Relaxed crystal structures

Nd6OsO12 (R-3), relaxed in r2SCAN:
{"group": "R-3", "cell": {"a": 10.138, "c": 9.718}, "sites": [["Nd", "18f", 0.0465, 0.2566, 0.6457], ["Os", "3a", 0, 0, 0], ["O", "18f", 0.0371, 0.2262, 0.4035], ["O", "18f", 0.0411, 0.1793, 0.8928]]}

NdCrO3 (Pnma), relaxed in r2SCAN:
{"group": "Pnma", "cell": {"a": 5.503, "b": 7.706, "c": 5.425}, "sites": [["Nd", "4c", 0.0449, 0.25, 0.4899], ["Cr", "4a", 0, 0, 0], ["O", "4c", 0.4831, 0.25, 0.5794], ["O", "8d", 0.2115, 0.5425, 0.7108]]}

NdCrO4 (I41/amd), relaxed in r2SCAN:
{"group": "I4_1/amd", "origin": 2, "cell": {"a": 7.331, "c": 6.401}, "sites": [["Nd", "4a", 0, 0.75, 0.125], ["Cr", "4b", 0, 0.25, 0.375], ["O", "16h", 0, 0.0722, 0.2054]]}

CaNdMnTiO6 (Pc), relaxed in r2SCAN:
{"group": "Pc", "cell": {"a": 5.446, "b": 5.618, "c": 9.254, "beta": 125.63}, "sites": [["Ca", "2a", 0, 0.2005, 0], ["Nd", "2a", 0.4792, 0.3046, 0.4999], ["Mn", "2a", 0.7379, 0.2466, 0.2494], ["Ti", "2a", 0.2397, 0.2426, 0.751], ["O", "2a", 0.0019, 0.4455, 0.7939], ["O", "2a", 0.0814, 0.0397, 0.2916], ["O", "2a", 0.4013, 0.4622, 0.2071], ["O", "2a", 0.4832, 0.0543, 0.7068], ["O", "2a", 0.5783, 0.2685, 0.0055], ["O", "2a", 0.905, 0.2265, 0.4946]]}

Nd2MnRhO6 (P21/c), relaxed in r2SCAN:
{"group": "P2_1/c", "cell": {"a": 5.474, "b": 5.786, "c": 9.24, "beta": 125.01}, "sites": [["Nd", "4e", 0.2687, 0.0669, 0.7506], ["Mn", "2a", 0, 0, 0], ["Rh", "2d", 0.5, 0, 0.5], ["O", "4e", 0.1449, 0.0274, 0.2412], ["O", "4e", 0.244, 0.704, 0.0487], ["O", "4e", 0.3482, 0.1988, 0.0462]]}

SrNdCoO4 (I4mm), relaxed in r2SCAN:
{"group": "I4mm", "cell": {"a": 3.765, "c": 12.209}, "sites": [["Sr", "2a", 0, 0, 0], ["Nd", "2a", 0, 0, 0.2795], ["Co", "2a", 0, 0, 0.6357], ["O", "2a", 0, 0, 0.4747], ["O", "2a", 0, 0, 0.8002], ["O", "4b", 0, 0.5, 0.15]]}

Nd2NiCoO6 (P21/c), relaxed in r2SCAN:
{"group": "P2_1/c", "cell": {"a": 5.388, "b": 5.427, "c": 9.334, "beta": 125.34}, "sites": [["Nd", "4e", 0.2409, 0.0423, 0.7499], ["Ni", "2a", 0, 0, 0], ["Co", "2d", 0.5, 0, 0.5], ["O", "4e", 0.1824, 0.2086, 0.4598], ["O", "4e", 0.2548, 0.7202, 0.4607], ["O", "4e", 0.3312, 0.0125, 0.2571]]}

BaNd2NiO5 (Immm), relaxed in r2SCAN:
{"group": "Immm", "cell": {"a": 3.834, "b": 5.941, "c": 11.71}, "sites": [["Ba", "2a", 0, 0, 0], ["Nd", "4j", 0.5, 0, 0.298], ["Ni", "2c", 0.5, 0.5, 0], ["O", "2d", 0.5, 0, 0.5], ["O", "8l", 0, 0.2413, 0.356]]}

BaNd2CoO5 (Immm), relaxed in r2SCAN:
{"group": "Immm", "cell": {"a": 3.799, "b": 5.964, "c": 11.852}, "sites": [["Ba", "2a", 0, 0, 0], ["Nd", "4j", 0.5, 0, 0.2974], ["Co", "2c", 0.5, 0.5, 0], ["O", "2d", 0.5, 0, 0.5], ["O", "8l", 0, 0.2428, 0.3547]]}
